Relaxed structures: TaMoTe4

In a sheet of TaMoTe4, one Te atom in 24 (site 2 of 4) was replaced by Sb, I or Bi. All runs used one cell of 36 atoms, in which the atoms and the in-plane lattice relaxed.

A sheet of TaMoTe4, relaxed in r2SCAN:
36
Lattice="10.1452 6.5264 0 -10.1452 6.5264 0 0 0 17.2228" pbc="T T F"
Te -1.691 2.099 6.506
Te 1.691 2.099 6.506
Te -5.073 8.625 6.506
Te -1.691 8.625 6.506
Te 1.691 8.625 6.506
Te 5.073 8.625 6.506
Te -6.763 5.282 7.044
Te -3.382 5.282 7.044
Te 0 5.282 7.044
Te 3.382 5.282 7.044
Te 6.763 5.282 7.044
Te 0 11.809 7.044
Mo -3.382 2.79 8.528
Mo 0 2.79 8.528
Mo 3.382 2.79 8.528
Mo -3.382 9.317 8.528
Mo 0 9.317 8.528
Mo 3.382 9.317 8.528
Ta -8.454 6.942 8.677
Ta -5.073 6.942 8.677
Ta -1.691 6.942 8.677
Ta 1.691 6.942 8.677
Ta 5.073 6.942 8.677
Ta 8.454 6.942 8.677
Te -5.073 4.385 10.125
Te -1.691 4.385 10.125
Te 1.691 4.385 10.125
Te 5.073 4.385 10.125
Te -1.691 10.911 10.125
Te 1.691 10.911 10.125
Te 0 1.182 10.741
Te -6.763 7.708 10.741
Te -3.382 7.708 10.741
Te 0 7.708 10.741
Te 3.382 7.708 10.741
Te 6.763 7.708 10.741

A sheet of TaMoTe4, relaxed in PBEsol:
36
Lattice="9.9187 6.4593 0 -9.9187 6.4593 0 0 0 17.2228" pbc="T T F"
Te -1.653 2.057 6.498
Te 1.653 2.057 6.498
Te -4.959 8.516 6.498
Te -1.653 8.517 6.498
Te 1.653 8.517 6.498
Te 4.959 8.516 6.498
Te -6.612 5.205 7.039
Te -3.306 5.205 7.039
Te 0 5.205 7.039
Te 3.306 5.205 7.039
Te 6.612 5.205 7.039
Te 0 11.664 7.039
Mo -3.306 2.761 8.527
Mo 0 2.761 8.527
Mo 3.306 2.761 8.527
Mo -3.306 9.22 8.527
Mo 0 9.22 8.527
Mo 3.306 9.22 8.527
Ta -8.266 6.866 8.684
Ta -4.959 6.866 8.684
Ta -1.653 6.866 8.684
Ta 1.653 6.866 8.684
Ta 4.959 6.866 8.684
Ta 8.266 6.866 8.684
Te -4.959 4.354 10.119
Te -1.653 4.354 10.119
Te 1.653 4.354 10.119
Te 4.959 4.354 10.119
Te -1.653 10.813 10.119
Te 1.653 10.813 10.119
Te 0 1.205 10.754
Te -6.612 7.664 10.754
Te -3.306 7.664 10.754
Te 0 7.664 10.754
Te 3.306 7.664 10.754
Te 6.612 7.664 10.754

Sb substituting for Te (site 2 of 4) in a sheet of TaMoTe4, 1 in 24, relaxed in r2SCAN:
36
Lattice="10.1485 6.5074 0 -10.1485 6.5074 0 0 0 17.2228" pbc="T T F"
Te -1.701 2.111 6.46
Te 1.701 2.111 6.46
Te -5.073 8.596 6.511
Te -1.698 8.615 6.515
Te 1.698 8.615 6.515
Te 5.073 8.596 6.511
Te -6.759 5.256 7.035
Te 6.759 5.256 7.035
Te 0 11.734 6.986
Te -3.405 5.279 7.078
Te 0 5.301 7.094
Te 3.405 5.279 7.078
Mo -3.369 2.775 8.517
Mo 0 2.763 8.506
Mo 3.369 2.775 8.517
Mo -3.392 9.291 8.532
Mo 0 9.284 8.532
Mo 3.392 9.291 8.532
Ta -8.494 6.918 8.615
Ta 8.494 6.918 8.615
Ta -5.099 6.935 8.7
Ta -1.692 6.934 8.689
Ta 1.692 6.934 8.689
Ta 5.099 6.935 8.7
Te -1.677 4.315 10.125
Te 1.677 4.315 10.125
Te -5.085 4.369 10.129
Te 5.085 4.369 10.129
Te -1.659 10.902 10.12
Te 1.659 10.902 10.12
Te -6.889 7.672 10.738
Te -3.402 7.668 10.748
Te 3.402 7.668 10.748
Te 6.889 7.672 10.738
Sb 0 1.275 10.833
Te 0 7.665 10.751

Sb substituting for Te (site 2 of 4) in a sheet of TaMoTe4, 1 in 24, relaxed in PBEsol:
36
Lattice="9.9126 6.4426 0 -9.9126 6.4426 0 0 0 17.2228" pbc="T T F"
Te -1.661 2.069 6.457
Te 1.661 2.069 6.457
Te -4.954 8.483 6.502
Te -1.655 8.501 6.509
Te 1.655 8.501 6.509
Te 4.954 8.483 6.502
Te -6.597 5.184 7.034
Te 6.597 5.184 7.034
Te 0 11.601 6.993
Te -3.319 5.201 7.059
Te 0 5.221 7.06
Te 3.319 5.201 7.059
Mo -3.293 2.749 8.515
Mo 0 2.738 8.504
Mo 3.293 2.749 8.515
Mo -3.311 9.198 8.531
Mo 0 9.196 8.538
Mo 3.311 9.198 8.531
Ta -8.296 6.849 8.634
Ta 8.296 6.849 8.634
Ta -4.973 6.859 8.706
Ta -1.649 6.851 8.694
Ta 1.649 6.851 8.694
Ta 4.973 6.859 8.706
Te -4.957 4.338 10.123
Te -1.638 4.295 10.119
Te 1.638 4.295 10.119
Te 4.957 4.338 10.123
Te -1.633 10.81 10.114
Te 1.633 10.81 10.114
Sb 0 1.275 10.842
Te -6.708 7.633 10.75
Te -3.311 7.637 10.762
Te 0 7.637 10.767
Te 3.311 7.637 10.762
Te 6.708 7.633 10.75

I substituting for Te (site 2 of 4) in a sheet of TaMoTe4, 1 in 24, relaxed in r2SCAN:
36
Lattice="10.2587 6.5027 0 -10.2587 6.5027 0 0 0 17.2228" pbc="T T F"
Te -1.714 2.112 6.528
Te 1.714 2.112 6.528
Te -5.116 8.629 6.513
Te -1.704 8.624 6.505
Te 1.704 8.624 6.505
Te 5.116 8.629 6.513
Te 0 5.233 7.025
Te -3.394 5.264 7.031
Te 3.394 5.264 7.031
Te -6.818 5.294 7.067
Te 6.818 5.294 7.067
Te 0 11.801 7.11
Mo -3.429 2.774 8.52
Mo 0 2.767 8.53
Mo 3.429 2.774 8.52
Mo -3.406 9.295 8.529
Mo 0 9.291 8.531
Mo 3.406 9.295 8.529
Ta -8.507 6.929 8.698
Ta -5.079 6.919 8.673
Ta -1.685 6.91 8.652
Ta 1.685 6.91 8.652
Ta 5.079 6.919 8.673
Ta 8.507 6.929 8.698
Te -5.112 4.361 10.116
Te -1.707 4.357 10.106
Te 1.707 4.357 10.106
Te 5.112 4.361 10.116
Te -1.72 10.866 10.129
Te 1.72 10.866 10.129
Te -6.757 7.623 10.724
Te 6.757 7.623 10.724
Te -3.351 7.669 10.725
Te 0 7.692 10.73
Te 3.351 7.669 10.725
I 0 1.096 10.765

I substituting for Te (site 2 of 4) in a sheet of TaMoTe4, 1 in 24, relaxed in PBEsol:
36
Lattice="9.996 6.4425 0 -9.996 6.4425 0 0 0 17.2228" pbc="T T F"
Te -1.668 2.066 6.524
Te 1.668 2.066 6.524
Te -4.989 8.522 6.504
Te -1.663 8.523 6.494
Te 1.663 8.523 6.494
Te 4.989 8.522 6.504
Te -3.317 5.187 7.025
Te 0 5.162 7.026
Te 3.317 5.187 7.025
Te -6.654 5.214 7.052
Te 6.654 5.214 7.052
Te 0 11.661 7.084
Mo 0 2.749 8.537
Mo -3.345 2.753 8.526
Mo 3.345 2.753 8.526
Mo -3.319 9.208 8.529
Mo 0 9.201 8.527
Mo 3.319 9.208 8.529
Ta -4.957 6.846 8.676
Ta -1.648 6.841 8.658
Ta 1.648 6.841 8.658
Ta 4.957 6.846 8.676
Ta -8.295 6.856 8.707
Ta 8.295 6.856 8.707
Te -4.99 4.342 10.115
Te -1.669 4.342 10.105
Te 1.669 4.342 10.105
Te 4.99 4.342 10.115
Te -1.669 10.779 10.127
Te 1.669 10.779 10.127
Te -6.583 7.6 10.742
Te -3.276 7.632 10.739
Te 0 7.644 10.742
Te 3.276 7.632 10.739
Te 6.583 7.6 10.742
I 0 1.129 10.76

Bi substituting for Te (site 2 of 4) in a sheet of TaMoTe4, 1 in 24, relaxed in r2SCAN:
36
Lattice="10.2001 6.4915 0 -10.2001 6.4915 0 0 0 17.2228" pbc="T T F"
Te -1.715 2.117 6.453
Te 1.715 2.117 6.453
Te -5.093 8.587 6.511
Te -1.707 8.611 6.514
Te 1.707 8.611 6.514
Te 5.093 8.587 6.511
Te -6.797 5.246 7.029
Te 6.797 5.246 7.029
Te 0 11.707 6.981
Te -3.423 5.271 7.09
Te 0 5.292 7.116
Te 3.423 5.271 7.09
Mo 0 2.747 8.493
Mo -3.386 2.764 8.513
Mo 3.386 2.764 8.513
Mo -3.409 9.271 8.528
Mo 0 9.259 8.523
Mo 3.409 9.271 8.528
Ta -8.527 6.904 8.601
Ta 8.527 6.904 8.601
Ta -5.125 6.916 8.696
Ta -1.702 6.926 8.689
Ta 1.702 6.926 8.689
Ta 5.125 6.916 8.696
Te -1.682 4.28 10.116
Te 1.682 4.28 10.116
Te -5.119 4.354 10.124
Te 5.119 4.354 10.124
Te -1.653 10.88 10.119
Te 1.653 10.88 10.119
Te -6.925 7.638 10.733
Te -3.425 7.629 10.74
Te 0 7.623 10.744
Te 3.425 7.629 10.74
Te 6.925 7.638 10.733
Bi 0 1.312 10.961

Bi substituting for Te (site 2 of 4) in a sheet of TaMoTe4, 1 in 24, relaxed in PBEsol:
36
Lattice="9.9499 6.4318 0 -9.9499 6.4318 0 0 0 17.2228" pbc="T T F"
Te -1.669 2.074 6.453
Te 1.669 2.074 6.453
Te -4.969 8.478 6.5
Te -1.659 8.5 6.509
Te 1.659 8.5 6.509
Te 4.969 8.478 6.5
Te -6.622 5.179 7.031
Te 6.622 5.179 7.031
Te 0 11.585 6.993
Te -3.329 5.195 7.063
Te 0 5.213 7.07
Te 3.329 5.195 7.063
Mo -3.307 2.742 8.511
Mo 0 2.726 8.498
Mo 3.307 2.742 8.511
Mo -3.323 9.185 8.528
Mo 0 9.183 8.537
Mo 3.323 9.185 8.528
Ta -8.321 6.839 8.625
Ta 8.321 6.839 8.625
Ta -4.988 6.844 8.7
Ta -1.654 6.843 8.69
Ta 1.654 6.843 8.69
Ta 4.988 6.844 8.7
Te -4.978 4.328 10.118
Te -1.643 4.274 10.109
Te 1.643 4.274 10.109
Te 4.978 4.328 10.118
Te -1.634 10.794 10.114
Te 1.634 10.794 10.114
Te -6.722 7.61 10.745
Te 6.722 7.61 10.745
Te -3.32 7.613 10.754
Te 0 7.614 10.761
Te 3.32 7.613 10.754
Bi 0 1.274 10.961
